Relaxed surfaces of TiWCo2Ge2 (I-42d)

Miller indices refer to the conventional cell with roughly a = 5.6 Å, c = 11.2 Å. A slab's termination, or an adsorbate's site, needn't be the most stable one. Unless it was free, the lattice is the bulk crystal's, which may come from another functional.

A (110) slab (8 Co, 8 Ge, 4 Ti and 4 W atoms), relaxed in RPBE:
24
Lattice="6.9431 0 0 -2.3203 6.5439 0 0 0 20.8324" pbc="T T F"
Ge 1.109 1.69 7.264
Ge 3.545 4.826 7.449
Ti 3.441 0.056 7.456
Co 3.507 2.44 7.548
W -1.12 3.227 7.511
Co -1.157 5.701 7.462
Ti 0.012 0.024 9.339
Co -0.018 2.515 9.394
W 2.288 3.259 9.402
Ge -0.03 4.941 9.423
Co 2.267 5.7 9.407
Ge 4.638 1.612 9.464
Ge 1.131 1.669 11.409
Co 3.428 2.428 11.426
Ge 3.478 4.884 11.368
Co -1.178 5.787 11.439
W 1.128 6.531 11.43
Ti -1.148 3.296 11.493
Co 2.346 5.712 13.285
W -2.28 6.499 13.321
Ge 4.705 1.554 13.383
Co 0.003 2.429 13.37
Ti 2.281 3.328 13.376
Ge -0.051 4.962 13.569

A (110) slab with N added as an adsorbate (8 Co, 8 Ge, 1 N, 4 Ti and 4 W atoms), relaxed in RPBE with the first 12 atoms held:
25
Lattice="6.9431 0 0 -2.3203 6.5439 0 0 0 20.8324" pbc="T T F"
Ge 1.109 1.69 6.014
Ti 3.441 0.056 6.206
Ge 3.545 4.826 6.199
Co -1.157 5.701 6.212
Co 3.507 2.44 6.298
W -1.12 3.227 6.261
Ti 0.012 0.024 8.089
Co -0.018 2.515 8.144
Ge 4.638 1.612 8.214
W 2.288 3.259 8.152
Ge -0.03 4.941 8.173
Co 2.267 5.7 8.157
Ge 3.461 4.897 10.061
W 3.407 0.022 10.152
Ge 1.147 1.671 10.237
Co 3.455 2.459 10.166
Co -1.186 5.754 10.209
Ti -1.133 3.274 10.267
Co 2.255 5.737 12.015
Ge 4.778 1.522 12.075
Co 0.029 2.356 12.217
W -2.22 6.305 12.201
Ti 2.569 3.345 12.27
Ge 0.058 4.836 12.266
N 3.681 4.859 12.917

A (110) slab with N added as an adsorbate (8 Co, 8 Ge, 1 N, 4 Ti and 4 W atoms), relaxed in RPBE with the first 12 atoms held:
25
Lattice="6.9431 0 0 -2.3203 6.5439 0 0 0 20.8324" pbc="T T F"
Ge 1.109 1.69 6.014
Ti 3.441 0.056 6.206
Ge 3.545 4.826 6.199
Co -1.157 5.701 6.212
Co 3.507 2.44 6.298
W -1.12 3.227 6.261
Ti 0.012 0.024 8.089
Co -0.018 2.515 8.144
Ge 4.638 1.612 8.214
W 2.288 3.259 8.152
Ge -0.03 4.941 8.173
Co 2.267 5.7 8.157
Ge 1.129 1.666 10.149
Ge 3.484 4.89 10.121
Co 3.406 2.442 10.178
Co -1.143 5.772 10.155
W 1.141 6.527 10.201
Ti -1.138 3.286 10.271
W 6.93 0.017 12.056
Co -0.044 2.5 12.114
Ti 2.301 3.31 12.102
Co 2.283 5.739 12.064
Ge 4.593 1.629 12.236
Ge -0.032 4.953 12.27
N -1.348 5.953 13.427

A (102) slab with N added as an adsorbate (16 Co, 16 Ge, 1 N, 8 Ti and 8 W atoms), relaxed in RPBE with the first 24 atoms held:
49
Lattice="5.6654 0 0 0 16.0318 0 0 0 20.8353" pbc="T T F"
Ge 2.714 4.052 6.009
Ge 2.734 7.992 5.995
Ti 0.038 0.003 6.22
Ge 2.966 0.026 6.221
Co 4.271 2.072 6.234
Co 4.302 6.026 6.206
W 0.024 8.01 6.249
Ti 0.049 11.994 6.186
Ge 2.979 11.986 6.188
W 0.017 4.04 6.274
Co 4.272 9.953 6.265
Co 4.245 14.018 6.284
Ti 2.837 2.047 8.108
Ti 2.82 6.011 8.086
Co 1.36 8.052 8.133
W 2.804 9.991 8.123
Co 1.446 12.004 8.128
Ge 5.66 1.986 8.176
Co 1.307 4.031 8.179
Ge 5.623 6.054 8.209
Ge 5.638 10.042 8.206
Ge 0.008 13.985 8.175
W 2.817 14.029 8.15
Co 1.387 15.997 8.178
Ge 2.777 3.994 10.071
Ge 2.835 0.077 10.214
Co 4.28 2.039 10.211
W 5.599 4.037 10.194
Co 4.198 5.982 10.201
Ge 2.798 7.966 10.151
Ti 5.658 8.034 10.246
Co 4.149 10.003 10.155
Ti 0.008 11.986 10.223
Ge 2.827 12.038 10.159
Co 4.212 14.066 10.156
W 5.647 16.028 10.192
Co 1.367 4.069 12.04
Ge 0.231 2.017 12.118
W 2.877 9.977 12.069
Co 1.438 11.943 12.107
Ge 0.117 13.982 12.125
Ti 2.867 14.016 12.106
Co 1.379 16 12.091
W 3.002 5.925 12.189
Ge 0.043 6.066 12.24
Co 1.516 7.993 12.181
Ti 3.065 2.292 12.308
Ge 5.571 9.97 12.315
N 3.038 4.144 12.949

A (102) slab with N added as an adsorbate (16 Co, 16 Ge, 1 N, 8 Ti and 8 W atoms), relaxed in RPBE with the first 24 atoms held:
49
Lattice="5.6654 0 0 0 16.0318 0 0 0 20.8353" pbc="T T F"
Ge 2.714 4.052 6.009
Ge 2.734 7.992 5.995
Ti 0.038 0.003 6.22
Ge 2.966 0.026 6.221
Co 4.271 2.072 6.234
Co 4.302 6.026 6.206
W 0.024 8.01 6.249
Ti 0.049 11.994 6.186
Ge 2.979 11.986 6.188
W 0.017 4.04 6.274
Co 4.272 9.953 6.265
Co 4.245 14.018 6.284
Ti 2.837 2.047 8.108
Ti 2.82 6.011 8.086
Co 1.36 8.052 8.133
W 2.804 9.991 8.123
Co 1.446 12.004 8.128
Ge 5.66 1.986 8.176
Co 1.307 4.031 8.179
Ge 5.623 6.054 8.209
Ge 5.638 10.042 8.206
Ge 0.008 13.985 8.175
W 2.817 14.029 8.15
Co 1.387 15.997 8.178
Ge 2.74 7.979 10.072
Ge 2.847 0.05 10.168
W 5.661 0.003 10.19
Co 4.289 2.03 10.213
Ge 2.808 4.009 10.161
W 5.645 4.046 10.229
Co 4.191 5.988 10.202
Ti 5.587 8.025 10.23
Co 4.136 9.993 10.154
Ti 0.003 11.99 10.242
Ge 2.823 12.026 10.189
Co 4.224 14.067 10.156
Co 1.418 0.013 12.065
Ti 2.92 2.063 12.15
Co 1.456 4.099 12.118
Co 1.344 8.013 12.092
Ge 0.145 14.004 12.129
Ti 2.906 14.011 12.116
Ge 0.163 2.053 12.164
W 2.992 6.153 12.171
W 2.998 9.871 12.158
Co 1.455 11.951 12.154
Ge 0.015 6.059 12.276
Ge 0.013 9.968 12.265
N 3.061 8.017 12.855

A (102) slab (16 Co, 16 Ge, 8 Ti and 8 W atoms), relaxed in RPBE with the first 24 atoms held:
48
Lattice="5.6654 0 0 0 16.0318 0 0 0 20.8353" pbc="T T F"
Ge 2.714 4.052 6.009
Ge 2.734 7.992 5.995
Ti 0.038 0.003 6.22
Ge 2.966 0.026 6.221
Co 4.271 2.072 6.234
Co 4.302 6.026 6.206
W 0.024 8.01 6.249
Ti 0.049 11.994 6.186
Ge 2.979 11.986 6.188
W 0.017 4.04 6.274
Co 4.272 9.953 6.265
Co 4.245 14.018 6.284
Ti 2.837 2.047 8.108
Ti 2.82 6.011 8.086
Co 1.36 8.052 8.133
W 2.804 9.991 8.123
Co 1.446 12.004 8.128
Ge 5.66 1.986 8.176
Co 1.307 4.031 8.179
Ge 5.623 6.054 8.209
Ge 5.638 10.042 8.206
Ge 0.008 13.985 8.175
W 2.817 14.029 8.15
Co 1.387 15.997 8.178
Ge 2.806 3.991 10.13
Ge 2.79 7.979 10.127
Ge 2.842 0.048 10.16
W 5.651 0.004 10.185
Co 4.28 2.03 10.207
W 5.637 4.042 10.212
Co 4.192 5.981 10.202
Ti 5.652 8.023 10.249
Co 4.139 10.003 10.157
Ti 0.004 11.986 10.228
Ge 2.827 12.049 10.159
Co 4.22 14.068 10.156
Co 1.414 0.014 12.051
Ge 0.148 2.046 12.147
Co 1.44 4.08 12.071
W 2.857 6.023 12.086
Co 1.468 8.007 12.128
W 2.849 9.994 12.061
Co 1.438 11.962 12.102
Ge 0.134 14.008 12.114
Ti 2.872 14.03 12.116
Ti 2.884 2.039 12.15
Ge 5.567 6.041 12.338
Ge 5.546 9.982 12.325

A (100) slab with N added as an adsorbate (12 Co, 12 Ge, 1 N, 6 Ti and 6 W atoms), relaxed in RPBE with the first 22 atoms held:
37
Lattice="5.6654 0 0 0 11.3416 0 0 0 23.2381" pbc="T T F"
Co 4.122 10.046 6.241
Co 1.376 1.436 6.322
Ge 2.861 2.883 7.45
Ge 0.011 5.655 7.473
Ge 2.82 8.446 7.457
Ge 5.653 11.31 7.497
W 2.808 0.006 7.606
W 5.598 2.912 7.59
Ti 2.873 5.638 7.558
Ti 0.018 8.45 7.556
Co 4.264 1.44 8.915
Co 1.393 4.269 8.971
Co 4.24 7.064 9.008
Co 1.441 9.871 8.956
Ge 2.833 0.011 10.369
Ge 0 2.821 10.369
Ti 2.833 2.842 10.369
Ge 2.833 5.641 10.369
W 0 5.661 10.369
Ge 0 8.503 10.369
W 2.833 8.487 10.369
Ti 0 11.332 10.369
Co 1.438 7.065 11.718
Co 1.414 1.408 11.839
Co 4.27 4.303 11.804
Co 4.195 9.876 11.771
Ge 2.909 2.804 13.166
Ti 2.786 5.631 13.163
Ti 5.658 8.464 13.196
W 2.771 11.264 13.163
Ge 5.616 11.305 13.19
W 0.29 3.117 13.329
Ge 5.661 5.747 13.261
Ge 2.846 8.425 13.286
Co 4.23 1.352 14.442
Co 1.422 9.942 14.527
N 5.452 2.599 14.971

A (100) slab with N added as an adsorbate (12 Co, 12 Ge, 1 N, 6 Ti and 6 W atoms), relaxed in RPBE with the first 22 atoms held:
37
Lattice="5.6654 0 0 0 11.3416 0 0 0 23.2381" pbc="T T F"
Co 4.122 10.046 6.241
Co 1.376 1.436 6.322
Ge 2.861 2.883 7.45
Ge 0.011 5.655 7.473
Ge 2.82 8.446 7.457
Ge 5.653 11.31 7.497
W 2.808 0.006 7.606
W 5.598 2.912 7.59
Ti 2.873 5.638 7.558
Ti 0.018 8.45 7.556
Co 4.264 1.44 8.915
Co 1.393 4.269 8.971
Co 4.24 7.064 9.008
Co 1.441 9.871 8.956
Ge 2.833 0.011 10.369
Ge 0 2.821 10.369
Ti 2.833 2.842 10.369
Ge 2.833 5.641 10.369
W 0 5.661 10.369
Ge 0 8.503 10.369
W 2.833 8.487 10.369
Ti 0 11.332 10.369
Co 1.407 7.052 11.744
Co 1.432 1.454 11.84
Co 4.269 4.276 11.814
Co 4.235 9.877 11.77
W 2.866 11.308 13.149
Ge 2.948 2.766 13.182
W 0.097 2.93 13.178
Ti 2.663 5.578 13.234
Ge 5.472 5.838 13.185
Ti 0.052 8.541 13.207
Ge 0.028 11.327 13.247
Ge 2.892 8.416 13.274
N 1.333 4.228 13.923
Co 4.288 1.397 14.446
Co 1.542 10.005 14.5

A (100) slab (12 Co, 12 Ge, 6 Ti and 6 W atoms), relaxed in RPBE with the first 22 atoms held:
36
Lattice="5.6654 0 0 0 11.3416 0 0 0 23.2381" pbc="T T F"
Co 4.122 10.046 6.241
Co 1.376 1.436 6.322
Ge 2.861 2.883 7.45
Ge 0.011 5.655 7.473
Ge 2.82 8.446 7.457
Ge 5.653 11.31 7.497
W 2.808 0.006 7.606
W 5.598 2.912 7.59
Ti 2.873 5.638 7.558
Ti 0.018 8.45 7.556
Co 4.264 1.44 8.915
Co 1.393 4.269 8.971
Co 4.24 7.064 9.008
Co 1.441 9.871 8.956
Ge 2.833 0.011 10.369
Ge 0 2.821 10.369
Ti 2.833 2.842 10.369
Ge 2.833 5.641 10.369
W 0 5.661 10.369
Ge 0 8.503 10.369
W 2.833 8.487 10.369
Ti 0 11.332 10.369
Co 1.425 7.064 11.731
Co 1.402 1.44 11.823
Co 4.272 4.27 11.768
Co 4.225 9.872 11.782
W 2.854 0.004 13.132
W 0.068 2.911 13.147
Ti 2.788 5.635 13.18
Ti 5.651 8.452 13.183
Ge 0.01 11.312 13.238
Ge 2.806 2.882 13.287
Ge 5.653 5.657 13.267
Ge 2.848 8.443 13.281
Co 4.285 1.431 14.417
Co 1.537 10.041 14.494
